Relaxed crystal structures

Ga2S3 (R-3m), relaxed in r2SCAN+rVV10:
{"group": "R-3m", "cell": {"a": 3.527, "c": 26.258}, "sites": [["Ga", "6c", 0, 0, 0.3979], ["S", "3a", 0, 0, 0], ["S", "6c", 0, 0, 0.2256]]}

Si2Te (Pmmn), relaxed in r2SCAN+rVV10:
{"group": "Pmmn", "origin": 1, "cell": {"a": 3.969, "b": 5.669, "c": 6.705}, "sites": [["Si", "4e", 0, 0.2929, 0.0916], ["Te", "2a", 0, 0, 0.3789]]}

Si4TeS (P2/c), no spin, relaxed in r2SCAN+rVV10:
{"group": "P2/c", "cell": {"a": 6.739, "b": 6.567, "c": 6.782, "beta": 109.87}, "sites": [["Si", "4g", 0.1464, 0.1029, 0.0968], ["Si", "4g", 0.3588, 0.0954, 0.8843], ["Te", "2e", 0, 0.3935, 0.25], ["S", "2f", 0.5, 0.6676, 0.25]]}

Si4TeS (P21/m), no spin, relaxed in r2SCAN+rVV10:
{"group": "P2_1/m", "cell": {"a": 6.475, "b": 3.913, "c": 11.078, "beta": 91.54}, "sites": [["Si", "2e", 0.0834, 0.25, 0.2629], ["Si", "2e", 0.0953, 0.25, 0.4763], ["Si", "2e", 0.101, 0.25, 0.9887], ["Si", "2e", 0.1145, 0.25, 0.7785], ["Te", "2e", 0.3985, 0.25, 0.6266], ["S", "2e", 0.333, 0.25, 0.1338]]}
